Relaxed structures: amorphous SiO2/HfO2 with an oxide layer of 75% Sc and 25% Eu

Each slab has the added oxide between SiO2 below and HfO2 above. Learned potentials melted, quenched and relaxed it. DFT then relaxed only its middle, for up to 12 steps.

A slab (Eu2Hf24O108Sc6Si24), relaxed in r2SCAN:
164
Lattice="10.5 0 0 0 10.5 0 0 0 29" pbc="T T F"
O 6.974 1.133 5.277
O 1.548 0.157 5.501
O 4.211 0.313 5.457
O 9.504 0.503 5.467
O 8.792 3.213 5.466
Si 8.408 1.641 5.865
O 10.424 8.464 5.995
Si 5.689 0.572 6.127
O 9.564 5.928 6.115
Si 2.854 0.858 6.173
O 3.076 2.492 6.248
Si 0.152 10.073 6.16
Si 8.686 4.574 6.412
O 7.142 5.053 6.393
O 6.045 9.573 6.622
Si 9.586 7.378 6.892
O 4.683 4.481 7.01
O 8.088 7.968 6.991
O 5.433 1.809 7.164
Si 4.251 2.934 7.31
O 8.391 1.663 7.5
Si 5.97 5.375 7.457
O 5.741 6.997 7.536
Si 6.633 8.383 7.534
O 2.651 0.529 7.783
O 0.504 2.255 7.838
O 0.215 10.229 7.796
O 9.149 4.119 7.906
Si 9.465 2.589 8.302
Si 1.196 0.878 8.417
O 10.138 7.206 8.425
O 3.826 2.789 8.849
O 6.43 4.784 8.893
O 6.766 9.087 8.976
Si 0.478 7.385 9.768
O 1.467 8.654 9.759
O 9.274 2.331 9.892
O 1.38 6.061 9.925
O 1.381 0.736 10.013
Si 3.937 3.002 10.448
Si 7.097 9.57 10.449
Si 6.501 4.51 10.48
O 8.683 9.891 10.697
O 5.511 3.263 10.772
Si 1.744 9.846 10.836
O 6.138 0.242 10.941
O 2.944 4.213 10.913
O 8.029 4.314 10.961
O 9.945 7.584 11.026
O 0.281 4.025 11.102
Si 1.552 5.025 11.136
Si 9.323 3.35 11.157
O 6.818 8.249 11.396
O 3.208 9.663 11.434
O 3.511 1.816 11.477
O 5.881 5.655 11.46
Si 9.617 9.029 11.724
O 0.543 9.749 11.977
Sc 4.715 0.131 12.226
O 9.21 2.723 12.644
O 1.562 5.775 12.556
Si 7.15 8.348 12.967
Si 5.8 5.815 13.053
O 8.717 8.815 13.101
Sc 3 2.255 13.386
O 5.014 1.89 13.578
O 4.512 6.595 13.566
O 7.083 6.789 13.564
O 6.018 9.284 13.647
O 2.71 0.347 13.936
O 6.205 4.44 13.882
Sc 2.634 6.261 14.047
O 3.417 4.069 14.132
Si 8.952 2.882 14.241
Si 5.994 2.858 14.409
O 7.478 2.248 14.503
O 9.025 4.424 14.882
O 2.702 8.305 14.902
O 0.408 9.64 15.037
Si 2.01 9.829 15.022
O 10.098 2.21 15.135
Sc 7.596 5.856 15.535
Eu 4.874 8.708 15.535
O 2.005 5.377 15.84
O 5.414 3.043 15.936
O 2.036 2.663 16.068
Sc 0.317 3.896 16.06
Hf 3.539 3.914 16.107
O 5.83 6.741 16.119
O 8.87 7.206 16.151
O 5.429 0.157 16.34
Sc 9.596 9.136 16.344
O 2.534 10.411 16.477
O 8.088 10.196 17.53
O 7.44 5.255 17.645
Hf 1.905 1.342 17.741
Hf 5.643 1.461 17.664
O 4.003 5.138 17.681
O 0.078 5.267 17.69
O 0.198 0.13 17.776
O 0.188 2.678 17.849
Eu 2.059 6.61 17.8
O 0.167 8.038 17.819
O 4.034 7.953 17.785
O 3.809 2.426 17.868
O 7.427 2.419 17.904
Hf 5.639 6.56 18.138
Hf 9.05 6.602 18.232
O 7.306 7.741 18.191
Hf 9.109 1.305 18.314
O 5.583 10.386 19.073
O 2.311 10.425 19.209
Hf 3.837 3.88 19.416
Hf 7.325 3.948 19.363
Hf 0.337 4.038 19.42
O 2.093 5.086 19.436
Hf 3.898 9.165 19.413
Hf 0.426 9.298 19.414
Hf 7.391 9.305 19.367
O 5.63 5.109 19.575
O 9.031 5.147 19.683
O 2.026 2.603 19.77
O 5.585 2.626 19.797
O 9.19 7.925 19.847
O 2.083 7.969 19.809
O 9.113 10.469 19.819
O 9.091 2.644 19.874
O 5.522 7.889 19.888
O 0.341 3.787 21.49
O 3.833 3.788 21.487
O 7.344 3.785 21.489
O 0.339 9.036 21.483
O 3.837 9.035 21.481
O 7.345 9.035 21.483
O 0.337 1.259 21.684
O 3.835 1.258 21.681
O 7.341 1.258 21.679
O 0.336 6.506 21.682
O 3.839 6.507 21.682
O 7.337 6.506 21.678
Hf 2.087 2.374 21.973
Hf 5.588 2.372 21.966
Hf 9.089 2.376 21.971
Hf 2.087 7.621 21.964
Hf 5.589 7.622 21.966
Hf 9.088 7.624 21.964
Hf 0.337 5.037 23.075
Hf 3.836 5.036 23.073
Hf 7.337 5.038 23.072
Hf 0.337 10.284 23.07
Hf 3.837 10.283 23.068
Hf 7.34 10.287 23.068
O 2.089 3.74 23.449
O 5.584 3.741 23.437
O 9.092 3.741 23.448
O 2.09 8.987 23.438
O 5.589 8.99 23.437
O 9.091 8.99 23.44
O 2.087 0.929 23.499
O 5.588 0.931 23.491
O 9.087 0.933 23.498
O 2.086 6.183 23.496
O 5.589 6.184 23.499
O 9.084 6.185 23.496

A slab (Eu2Hf24O108Sc6Si24), relaxed in r2SCAN:
164
Lattice="10.5 0 0 0 10.5 0 0 0 29" pbc="T T F"
O 3.003 5.303 5.277
O 2.218 7.992 5.31
O 0.328 6.162 5.51
O 0.389 10.054 5.547
O 3.007 0.001 5.84
O 3.948 2.685 5.831
Si 1.937 6.441 5.815
O 8.006 0.011 5.968
O 9.13 8.247 6.036
Si 4.059 4.326 6.123
O 5.602 4.932 6.057
Si 1.809 9.397 6.072
O 8.254 5.712 6.275
Si 9.46 9.825 6.331
Si 9.542 6.713 6.388
Si 3.913 1.186 6.549
O 5.473 0.71 6.705
Si 6.841 5.403 7.054
Si 6.946 0.243 7.211
O 2.064 6.485 7.44
O 3.537 4.511 7.604
O 1.465 8.93 7.635
O 9.767 10.467 7.821
O 6.519 6.773 7.878
O 10.076 6.903 7.914
O 3.166 1.264 7.995
O 7.048 4.171 8.11
O 6.835 9.361 8.081
O 7.665 1.368 8.162
Si 1.074 7.456 8.275
Si 9.141 1.09 8.837
Si 6.793 7.977 8.937
O 10.055 2.446 9.073
Si 3.432 4.32 9.198
O 2.174 3.253 9.32
Si 3.068 0.63 9.451
O 3.561 9.602 9.525
Si 6.591 3.942 9.662
O 4.959 4.065 9.71
O 5.457 8.051 9.844
O 1.165 7.408 9.861
Si 0.679 3.28 9.976
O 2.905 5.525 10.148
O 7.878 7.569 10.059
O 1.631 0.612 10.218
O 9.029 0.367 10.291
O 0.358 4.863 10.273
O 7.608 5.001 10.345
O 4.073 1.518 10.39
O 6.924 2.62 10.572
Si 1.446 6.031 10.673
Si 4.375 8.822 10.702
Si 7.423 6.38 11.136
O 0.868 2.666 11.49
O 3.434 7.896 11.595
Si 1.388 1.15 11.745
O 4.941 9.966 11.751
Si 9.103 0.211 11.899
Si 4.377 0.98 11.881
O 6.021 6.322 11.859
Si 6.959 2.438 12.209
O 1.429 6.461 12.237
O 8.612 6.516 12.319
O 0.156 0.378 12.436
O 8.727 9.231 12.389
O 8.086 1.306 12.532
O 2.837 0.942 12.586
O 5.443 1.908 12.642
Si 2.68 7.322 12.902
O 7.218 3.796 13.041
Si 8.44 7.905 13.249
O 3.506 6.282 13.821
O 6.943 7.861 13.844
Sc 8.792 4.826 13.934
Eu 5.645 5.541 13.919
O 2.395 8.515 13.986
O 9.985 3.534 14.521
O 9.503 7.595 14.453
Sc 2.815 10.402 14.98
O 1.993 1.675 15.227
O 7.662 5.428 15.43
O 4.823 4.118 15.62
O 4.537 0.865 15.744
Sc 3.211 7.299 15.719
O 5.161 6.699 15.864
Sc 0.431 2.757 15.967
Eu 7.255 7.631 16.007
Sc 3.558 2.678 16.15
Hf 10.391 8.303 16.125
O 1.186 9.812 16.145
O 8.646 9.482 16.18
O 1.283 6.896 16.339
O 1.958 3.943 16.449
O 3.705 9.095 16.511
Hf 5.098 5.151 17.298
O 9.433 6.924 17.523
Hf 4.869 10.416 17.499
O 10.018 4.133 17.645
O 6.503 9.117 17.621
O 10.288 1.436 17.661
Sc 1.369 5.285 17.723
O 3.345 6.272 17.73
O 6.672 1.103 17.762
O 3.067 1.053 17.876
O 6.644 3.944 18.004
O 6.688 6.458 17.953
Hf 8.235 10.246 17.988
Hf 1.288 0 18.068
O 10.133 9.322 18.136
O 4.061 3.576 18.151
Hf 8.321 5.107 18.178
O 4.616 8.943 19.192
O 1.783 8.95 19.188
Hf 6.777 2.375 19.302
Hf 10.216 2.676 19.303
O 1.475 3.675 19.296
Hf 3.151 7.527 19.347
Hf 3.076 2.423 19.392
Hf 10.007 7.73 19.367
Hf 6.36 7.866 19.354
O 8.173 8.842 19.499
O 8.463 3.65 19.62
O 8.42 1.126 19.711
O 1.251 6.458 19.659
O 1.311 1.176 19.821
O 4.939 1.438 19.801
O 8.547 6.296 19.833
O 4.898 6.425 19.869
O 3.133 7.561 21.439
O 6.637 7.564 21.438
O 10.14 7.561 21.437
O 3.133 2.313 21.456
O 6.63 2.314 21.452
O 10.131 2.315 21.453
O 3.136 5.032 21.639
O 6.635 5.035 21.631
O 10.135 5.034 21.637
O 3.135 10.286 21.643
O 6.633 10.288 21.647
O 10.136 10.288 21.641
Hf 1.385 0.902 21.935
Hf 4.884 0.903 21.939
Hf 8.385 0.903 21.936
Hf 1.386 6.149 21.919
Hf 4.885 6.15 21.918
Hf 8.385 6.152 21.917
Hf 3.135 3.567 23.037
Hf 6.634 3.57 23.032
Hf 10.133 3.568 23.035
Hf 3.134 8.81 23.027
Hf 6.635 8.812 23.029
Hf 10.137 8.811 23.025
O 1.38 2.268 23.41
O 4.886 2.272 23.413
O 8.382 2.273 23.408
O 1.385 7.513 23.395
O 4.888 7.518 23.39
O 8.387 7.519 23.39
O 1.385 4.711 23.453
O 4.886 4.716 23.453
O 8.382 4.717 23.451
O 1.385 9.955 23.457
O 4.881 9.959 23.462
O 8.388 9.96 23.457

A slab (Eu2Hf24O108Sc6Si24), relaxed in r2SCAN:
164
Lattice="10.5 0 0 0 10.5 0 0 0 29" pbc="T T F"
O 2.867 2.865 5.444
O 5.545 3.432 5.411
O 0.218 3.483 5.406
O 0.972 0.906 5.542
O 7.656 1.917 5.479
O 0.403 8.743 5.599
O 8.999 10.304 5.599
O 10.279 6.094 5.717
O 8.203 4.44 5.815
Si 1.363 2.436 5.933
Si 7.058 3.302 6.027
O 2.228 7.192 6.129
Si 0.024 10.211 6.121
Si 9.795 4.607 6.166
Si 7.805 0.562 6.344
Si 4.264 2.882 6.29
Si 0.621 7.326 6.34
O 6.435 10.212 6.34
O 4.045 9.175 6.589
O 4.459 1.349 6.819
Si 3.308 7.849 7.138
Si 5.028 10.358 7.122
O 4.31 6.599 7.428
O 4.238 3.925 7.548
O 1.403 2.57 7.554
O 6.815 3.069 7.598
O 10.083 4.404 7.778
O 0.079 10.281 7.758
O 8.265 0.832 7.889
O 0.199 7.421 7.924
O 2.075 5.135 7.959
Si 3.682 5.298 8.181
Si 1.043 3.939 8.354
O 2.537 8.238 8.527
O 5.268 10.115 8.701
Si 9.358 0.05 8.81
Si 6.397 3.067 9.192
Si 1.165 7.624 9.237
O 4.802 2.49 9.474
O 8.527 9.357 9.484
O 6.87 4.56 9.619
O 4.154 5.491 9.716
O 10.193 1.022 9.896
O 0.695 3.579 9.856
O 7.112 2.036 10.241
O 8.384 6.814 10.193
O 0.231 8.486 10.248
Si 5.122 9.627 10.218
O 1.546 6.409 10.286
O 4.888 8.056 10.3
Si 3.916 1.634 10.548
O 2.338 1.92 10.627
Si 0.693 2.122 10.56
Si 9.078 8.253 10.568
O 3.788 10.473 10.655
Si 7.504 5.546 10.79
Si 4.705 6.537 10.847
O 6.294 10.22 11.181
O 6.119 6.124 11.454
Si 6.536 1.301 11.6
O 4.886 1.79 11.903
O 8.32 4.746 11.879
Si 1.936 6.149 11.87
O 3.546 6.541 11.983
O 0.207 2.378 12.074
O 8.979 8.653 12.09
O 1.699 4.609 12.299
O 7.358 1.68 12.877
O 1.369 7.183 12.958
Si 0.995 3.389 13.134
Sc 0.203 8.873 13.087
Sc 3.737 0.476 13.454
Eu 8.344 3.538 13.637
O 2.117 9.806 13.634
O 2.161 2.381 13.714
Sc 3.329 7.869 14.141
O 10.419 3.805 14.209
O 4.691 9.534 14.287
O 4.698 6.606 14.606
O 10.248 9.252 14.847
O 4.298 1.946 14.863
Si 2.772 2.452 15.257
O 7.184 4.357 15.382
Sc 1.355 9.764 15.733
O 2.529 3.872 15.896
Hf 5.93 6.02 15.95
O 2.52 8.079 15.946
O 6.949 0.865 16.04
Sc 5.939 9.62 15.988
O 2.195 1.19 16.123
Sc 5.843 2.647 16.113
O 6.946 7.882 16.051
O 5.002 4.406 16.686
O 4.452 6.552 17.619
O 4.295 9.702 17.643
O 4.394 2.3 17.721
O 9.578 2.333 17.673
Hf 3.23 4.433 17.705
O 9.576 6.461 17.681
O 9.383 9.661 17.745
O 6.999 2.676 17.786
Eu 8.415 4.396 17.789
O 7.008 6.111 17.769
O 1.699 9.729 17.775
Hf 8.065 7.921 17.942
O 6.9 9.638 17.854
Hf 8.045 0.868 17.955
Hf 2.905 7.91 18.01
Hf 2.861 0.966 18.207
O 1.939 5.934 18.17
O 1.972 2.95 18.44
Hf 0.211 2.486 19.305
Hf 5.647 2.713 19.344
Hf 5.639 6.125 19.321
Hf 0.246 6.346 19.267
Hf 5.508 9.644 19.34
Hf 0.2 9.656 19.282
O 6.657 0.922 19.505
O 6.686 7.877 19.506
O 1.408 7.995 19.45
O 1.373 0.83 19.59
O 4.181 4.431 19.613
O 6.764 4.413 19.605
O 9.878 4.414 19.599
O 4.12 7.979 19.747
O 4.116 0.822 19.803
O 9.345 0.875 19.762
O 9.38 7.932 19.757
O 0.05 2.66 21.409
O 5.299 2.659 21.407
O 0.052 6.161 21.41
O 5.302 6.162 21.41
O 0.051 9.66 21.409
O 5.302 9.66 21.41
O 2.773 2.658 21.604
O 8.023 2.658 21.603
O 2.772 6.157 21.604
O 8.024 6.157 21.605
O 2.773 9.656 21.605
O 8.023 9.657 21.605
Hf 3.886 0.907 21.892
Hf 9.137 0.907 21.892
Hf 3.887 4.407 21.892
Hf 9.138 4.407 21.893
Hf 3.888 7.907 21.894
Hf 9.137 7.908 21.893
Hf 1.301 2.656 22.993
Hf 6.55 2.656 22.993
Hf 1.301 6.155 22.995
Hf 6.552 6.155 22.994
Hf 1.302 9.654 22.994
Hf 6.551 9.655 22.993
O 0.005 0.909 23.366
O 2.446 0.905 23.415
O 5.255 0.911 23.366
O 7.696 0.905 23.415
O 0.005 4.41 23.367
O 2.447 4.406 23.418
O 5.255 4.41 23.365
O 7.697 4.405 23.417
O 0.004 7.911 23.369
O 2.446 7.903 23.417
O 5.254 7.91 23.368
O 7.696 7.905 23.417

A slab (Eu2Hf24O108Sc6Si24), relaxed in r2SCAN:
164
Lattice="10.5 0 0 0 10.5 0 0 0 29" pbc="T T F"
O 1.528 5.65 5.4
O 10.086 7.745 5.499
O 4.692 8.739 5.54
O 2.846 0.21 5.648
O 2.357 2.89 5.601
O 7.409 8.107 5.587
O 0.362 1.265 5.675
O 3.949 4.829 6.024
O 2.122 8.178 6.019
Si 0.961 7.053 6.081
O 8.904 10.155 6.069
Si 1.901 1.433 6.163
Si 2.369 4.428 6.154
Si 8.849 8.543 6.22
Si 3.306 9.261 6.247
O 8.444 2.309 6.3
O 6.804 4.389 6.313
Si 5.981 8.136 6.351
Si 9.491 1.085 6.52
Si 5.364 5.053 6.794
O 5.612 6.641 6.834
Si 8.04 3.655 7.124
O 9.398 4.539 7.375
O 1.598 4.3 7.61
O 0.579 6.617 7.598
O 6.166 9.104 7.658
O 1.927 1.31 7.796
O 8.875 8.168 7.794
O 3.611 9.394 7.846
O 9.86 1.13 8.107
Si 0.256 5.11 8.113
O 5.057 4.369 8.225
O 7.438 3.297 8.601
Si 4.966 9.235 8.737
Si 0.757 1.27 8.912
Si 6.06 3.747 9.31
Si 8.89 8.373 9.471
O 0.115 5.107 9.706
O 4.542 7.935 9.675
O 1.065 10.38 9.722
O 5.326 10.418 9.71
O 5.137 2.515 9.772
O 0.852 2.487 9.994
O 10.218 7.637 10.099
O 8.841 9.849 10.053
O 7.705 7.599 10.386
Si 5.788 1.229 10.475
O 6.456 4.756 10.493
O 2.1 6.7 10.54
Si 0.473 6.357 10.672
O 7.314 1.502 10.768
Si 3.451 7.646 10.839
Si 1.633 10.146 11.212
O 2.889 9.112 11.332
Si 1.394 2.446 11.539
O 2.273 1.081 11.658
O 4.999 1.197 11.918
Eu 8.614 0.318 11.965
Si 7.361 7.779 11.976
Si 6.712 4.862 12.078
O 4.024 6.811 12.066
O 2.208 3.643 12.245
O 0.344 5.825 12.209
O 0.449 9.734 12.244
O 6.633 9.21 12.324
O 10.495 2.074 12.422
O 6.618 6.434 12.482
O 8.12 4.331 12.621
O 5.497 3.917 12.717
Sc 2.439 5.753 12.672
O 8.713 7.927 12.99
Si 5.406 2.342 13.053
O 6.836 1.69 13.502
Sc 9.67 4.712 13.743
Eu 5.03 10.027 13.656
O 1.962 7.524 13.806
Si 0.21 1.776 14.081
O 4.272 1.895 14.104
Sc 0.895 9.246 14.172
O 1.419 0.755 14.396
O 9.282 1.131 14.499
Sc 2.766 3.143 14.599
O 0.655 3.273 14.557
O 2.892 5.218 14.598
Si 8.677 7.694 14.637
O 9.388 6.285 15.02
O 7.173 7.886 15.135
Hf 7.529 2.088 15.347
O 9.601 8.945 15.292
O 6.239 0.05 15.442
O 8.74 3.71 15.403
O 4.474 8.255 15.366
Hf 2.81 7.066 15.516
O 6.102 3.356 15.874
O 1.874 8.855 15.925
Hf 6.093 8.884 16.437
O 3.055 3.071 16.526
Sc 9.117 4.839 17.028
O 1.3 6.225 16.974
O 8.014 1.09 17.081
O 7.35 5.968 17.146
Hf 9.373 10.027 17.096
O 0.595 0.77 17.241
O 4.064 5.663 17.267
O 3.875 0.264 17.355
Hf 5.967 4.533 17.402
O 7.905 8.841 17.643
Hf 2.136 9.894 17.583
Hf 2.215 4.422 17.651
O 0.283 3.708 17.863
O 7.859 3.662 18.147
O 0.134 8.894 18.186
O 5.529 8.145 18.261
O 5.488 2.99 18.599
O 2.621 8.21 18.573
Hf 4.062 1.631 18.786
Hf 0.731 7.109 18.761
Sc 7.46 7.138 18.775
Hf 7.399 1.872 18.861
Hf 0.637 1.974 18.855
Hf 4.151 6.926 18.889
O 9.428 6.214 18.999
O 2.467 3.005 19.065
O 9.306 0.938 19.28
O 5.834 5.777 19.346
O 2.199 0.547 19.354
O 5.836 0.631 19.356
O 2.313 5.77 19.353
O 0.575 1.813 20.956
O 4.075 1.812 20.957
O 7.578 1.814 20.957
O 0.578 7.061 20.955
O 4.076 7.062 20.952
O 7.576 7.064 20.955
O 0.58 4.535 21.151
O 4.078 4.535 21.152
O 7.578 4.537 21.15
O 0.582 9.786 21.153
O 4.079 9.785 21.153
O 7.578 9.787 21.151
Hf 2.331 0.4 21.442
Hf 5.829 0.401 21.442
Hf 9.33 0.4 21.44
Hf 2.329 5.65 21.439
Hf 5.828 5.65 21.438
Hf 9.329 5.65 21.437
Hf 0.579 3.063 22.54
Hf 4.079 3.065 22.542
Hf 7.579 3.065 22.54
Hf 0.58 8.313 22.539
Hf 4.078 8.312 22.539
Hf 7.577 8.314 22.539
O 2.326 1.772 22.912
O 5.828 1.772 22.912
O 9.329 1.768 22.912
O 2.331 7.021 22.909
O 5.827 7.021 22.909
O 9.327 7.018 22.91
O 2.329 4.213 22.969
O 5.829 4.212 22.966
O 9.329 4.21 22.963
O 2.329 9.462 22.971
O 5.828 9.461 22.968
O 9.329 9.458 22.963

A slab (Eu2Hf24O108Sc6Si24), relaxed in r2SCAN:
164
Lattice="10.5 0 0 0 10.5 0 0 0 29" pbc="T T F"
O 2.196 9.582 5.265
O 3.457 1.497 5.404
O 4.907 9.695 5.424
O 3.56 4.339 5.647
O 2.229 6.995 5.55
O 10.252 8.343 5.781
Si 3.481 10.419 5.835
Si 1.383 8.343 5.984
O 7.583 8.795 6.035
Si 3.714 2.834 6.334
Si 2.72 5.62 6.314
O 10.402 2.577 6.545
Si 6.082 9.27 6.5
O 9.355 0.16 6.62
O 1.267 4.969 6.635
Si 9.071 9.065 6.691
O 5.261 2.635 6.855
O 6.335 0.138 7.315
Si 0.986 3.529 7.309
Si 9.438 1.567 7.401
O 2.467 2.821 7.431
O 5.471 8.047 7.364
O 3.37 10.364 7.476
O 7.912 2.169 7.554
O 3.667 6.087 7.561
O 1.453 8.596 7.59
Si 6.341 1.71 7.671
O 9.073 8.654 8.28
Si 4.519 7.212 8.373
Si 2.511 9.425 8.494
O 0.241 3.894 8.682
O 10.253 1.353 8.795
O 9.43 6.233 9.021
O 3.45 8.221 9.084
O 5.995 1.881 9.24
O 5.428 6.33 9.363
O 1.628 10.237 9.53
Si 9.166 7.752 9.588
Si 10.331 5.044 9.696
Si 0.439 0.696 10.127
O 1.282 5.522 10.305
O 7.88 8.055 10.534
Si 5.228 2.292 10.581
O 4.96 3.902 10.552
O 10.459 7.981 10.563
O 3.904 1.38 10.685
Si 5.324 5.472 10.719
O 9.289 4.442 10.794
O 9.801 0.108 11.074
O 1.405 1.533 11.209
O 6.822 5.595 11.372
O 3.892 6.121 11.401
O 5.388 8.44 11.441
Si 2.285 5.634 11.584
Si 2.802 0.769 11.711
Si 6.93 8.515 11.793
O 6.092 1.941 11.908
Si 8.331 5.167 11.902
O 2.749 9.679 11.895
Si 0.097 7.521 12.098
O 7.343 10.12 12.18
O 1.648 6.99 12.338
O 2.313 4.357 12.467
O 9.425 6.362 12.459
Sc 3.783 8.151 12.54
Sc 9.342 0.107 12.983
Si 6.394 0.753 12.956
O 8.056 4.129 13.057
O 3.036 1.32 13.235
O 7.22 7.726 13.165
O 10.209 8.657 13.181
O 10.101 1.817 13.648
O 5.175 10.488 13.657
Eu 1.55 2.891 13.787
O 7.439 1.407 14.058
O 3.761 7.425 14.436
Sc 8.702 7.85 14.394
Hf 8.864 3.163 14.546
O 0.093 4.207 14.916
O 8.53 9.73 14.939
Hf 3.734 0.58 15.064
O 2.654 9.504 15.421
O 2.616 2.13 15.642
O 8.261 4.802 15.712
Si 2.957 7.904 15.738
Hf 7.515 0.505 16.051
O 5.535 0.814 16.088
O 1.626 7.011 16.217
O 9.183 7.245 16.24
O 8.72 2.084 16.264
O 5.919 3.441 16.255
Sc 10.321 5.566 16.362
Si 6.858 4.72 16.546
O 6.179 6.163 16.723
O 3.712 7.998 17.268
O 3.658 0.737 17.692
Hf 5.235 2.101 17.715
O 7.393 9.399 17.662
Eu 1.912 2.285 17.787
O 0.103 3.971 17.83
O 10.46 1.295 18.024
O 7.196 1.427 18.029
O 7.499 4.176 18.023
Sc 5.661 7.58 18.049
O 3.818 3.514 18.05
Hf 8.986 8.048 18.084
O 0.223 9.127 18.069
Hf 8.937 2.537 18.348
Sc 1.737 7.69 18.272
O 10.349 6.543 18.489
O 7.583 6.918 18.959
O 2.203 6.005 19.244
O 5.177 6.125 19.326
Hf 3.656 10.331 19.536
Hf 7.116 10.447 19.543
O 5.342 1.037 19.59
Hf 3.752 4.745 19.581
Hf 0.422 4.952 19.575
Hf 0.137 10.487 19.55
O 1.966 0.907 19.683
Hf 7.002 5.17 19.663
O 5.481 9 19.822
O 8.845 1.13 19.87
O 2.167 8.858 19.943
O 1.935 3.651 20.037
O 9.023 3.966 20.005
O 8.932 9.066 19.978
O 5.55 3.742 20.083
O 0.238 10.153 21.649
O 3.734 10.152 21.648
O 0.238 4.905 21.666
O 3.737 4.904 21.668
O 7.239 4.906 21.667
O 7.237 10.153 21.65
O 0.238 7.627 21.849
O 0.239 2.382 21.858
O 3.742 2.38 21.857
O 7.241 2.382 21.859
O 3.739 7.628 21.851
O 7.239 7.627 21.85
Hf 1.989 8.745 22.133
Hf 5.489 8.744 22.133
Hf 8.989 8.743 22.133
Hf 1.991 3.496 22.153
Hf 5.49 3.496 22.154
Hf 8.99 3.498 22.153
Hf 0.24 0.907 23.236
Hf 3.74 0.906 23.236
Hf 7.241 0.907 23.238
Hf 0.239 6.163 23.246
Hf 3.739 6.164 23.247
Hf 7.238 6.164 23.247
O 1.987 4.872 23.622
O 5.489 4.872 23.622
O 8.988 4.872 23.622
O 1.99 10.119 23.601
O 5.488 10.118 23.6
O 8.992 10.117 23.601
O 1.99 2.057 23.673
O 5.492 2.057 23.675
O 8.99 2.056 23.675
O 1.988 7.313 23.666
O 5.489 7.314 23.668
O 8.988 7.313 23.668

A slab (Eu2Hf24O108Sc6Si24), relaxed in r2SCAN:
164
Lattice="10.5 0 0 0 10.5 0 0 0 29" pbc="T T F"
O 2.8 1.732 5.293
O 3.78 4.45 5.386
O 2.109 9.531 5.525
O 5.702 6.305 5.641
O 2.849 6.98 5.718
Si 4.111 5.93 6.037
Si 3.501 2.99 6.075
O 8.087 7.658 6.111
Si 2.239 0.499 6.223
O 0.204 7.961 6.423
Si 1.842 8.138 6.367
O 8.111 5.045 6.514
Si 7.133 6.383 6.513
O 4.866 2.257 6.565
O 9.102 10.183 6.629
O 0.777 1.049 6.65
O 8.94 2.442 6.938
Si 9.228 8.556 6.881
Si 9.775 1.052 7.238
O 2.535 3.349 7.34
O 3.264 0.193 7.505
Si 8.142 3.76 7.539
O 4.159 5.885 7.661
O 6.579 3.515 7.817
O 2.259 8.384 7.936
Si 5.511 2.351 8.04
O 6.653 6.576 8.055
O 4.837 8.443 8.069
Si 3.508 9.333 8.399
Si 5.133 6.892 8.504
O 8.918 8.432 8.471
O 6.283 1.079 8.685
O 9.939 0.973 8.858
Si 2.794 3.078 8.909
O 8.663 4.085 9.05
O 4.367 2.756 9.108
O 2.22 1.744 9.638
O 2.416 4.36 9.814
O 3.365 9.833 9.902
Si 8.891 0.482 10.021
Si 8.941 7.962 10
O 4.81 6.875 10.06
O 8.186 6.546 10.231
Si 8.02 4.885 10.367
O 8.472 9.516 10.486
O 6.508 4.406 10.554
Si 2.884 0.668 10.703
O 10.348 7.838 10.761
Eu 6.118 2.3 10.867
O 8.34 1.499 11.081
Si 2.333 4.775 11.39
O 1.052 5.72 11.547
O 1.603 0.33 11.625
O 4.223 1.087 11.564
Si 4.381 6.973 11.608
O 8.84 4.304 11.671
O 3.697 5.517 11.908
O 3.233 8.078 11.97
Si 0.143 6.934 12.085
O 2.135 3.452 12.274
O 5.693 7.462 12.42
O 9.285 6.476 12.827
O 6.879 9.956 12.922
O 6.432 2.07 13.122
O 10.018 10.271 13.112
Si 1.043 0.235 13.154
Si 8.984 4.907 13.191
O 0.928 7.76 13.192
Sc 8.364 0.813 13.261
Si 2.446 8.217 13.397
Si 6.27 8.555 13.501
Hf 4.954 0.802 13.671
Si 2.152 2.84 13.779
O 1.015 1.686 13.881
O 2.228 9.797 13.87
O 3.534 2.068 13.964
O 10.166 4.323 14.089
O 7.603 4.686 14.054
O 4.984 9.324 14.251
O 3.18 7.37 14.523
O 7.212 7.713 14.466
O 8.389 1.742 15.032
O 2.067 3.93 14.956
Hf 6.722 2.916 15.143
O 5.492 4.593 15.405
O 5.476 1.4 15.504
Hf 6.974 6.053 15.553
Sc 4.04 8.461 15.885
Hf 0.332 4.723 15.982
Sc 3.571 4.795 16.116
O 8.994 5.951 16.092
O 1.812 6.007 16.319
O 5.427 7.174 16.308
O 0.402 2.992 17.078
O 7.013 2.974 17.126
Eu 8.871 1.516 17.399
O 3.474 3.123 17.384
O 3.234 8.25 17.65
O 6.944 0.319 17.692
O 0.373 0.382 17.692
O 3.541 0.435 17.662
O 7.053 5.55 17.683
Sc 5.323 1.58 17.759
Hf 1.928 1.721 17.942
O 0.129 5.431 17.986
O 3.733 5.68 17.962
Hf 8.916 6.616 18.052
O 10.421 7.984 18.167
Hf 1.786 6.84 18.266
Sc 5.5 6.859 18.339
O 7.546 8.024 18.369
O 8.805 2.999 19.135
O 5.382 3.043 19.234
Hf 7.099 4.113 19.199
Hf 3.659 4.184 19.316
Hf 0.265 9.639 19.287
Hf 3.559 9.568 19.272
Hf 6.949 9.677 19.304
O 1.901 3.012 19.436
Sc 0.071 4.021 19.403
O 5.239 8.453 19.438
O 1.894 0.421 19.725
O 5.274 0.405 19.736
O 1.887 8.382 19.664
O 8.887 10.476 19.657
O 5.437 5.483 19.831
O 1.956 5.566 19.804
O 8.738 5.571 19.764
O 0.109 4.385 21.414
O 3.61 4.384 21.41
O 7.11 4.383 21.412
O 0.109 9.635 21.41
O 3.61 9.633 21.411
O 7.109 9.634 21.412
O 0.11 1.662 21.608
O 3.61 1.66 21.607
O 7.11 1.661 21.608
O 0.111 6.913 21.605
O 3.61 6.911 21.608
O 7.111 6.91 21.608
Hf 1.859 0.549 21.893
Hf 5.36 0.548 21.895
Hf 8.859 0.549 21.895
Hf 1.859 5.799 21.896
Hf 5.36 5.799 21.896
Hf 8.861 5.798 21.895
Hf 0.11 3.134 22.996
Hf 3.61 3.134 22.994
Hf 7.11 3.136 22.996
Hf 0.11 8.383 22.994
Hf 3.611 8.384 22.995
Hf 7.112 8.383 22.995
O 1.859 1.988 23.419
O 5.36 1.988 23.42
O 8.861 1.99 23.421
O 1.863 4.429 23.368
O 5.356 4.429 23.369
O 8.857 4.43 23.37
O 1.859 7.238 23.42
O 5.361 7.238 23.42
O 8.863 7.238 23.421
O 1.858 9.679 23.366
O 5.359 9.678 23.368
O 8.859 9.679 23.368
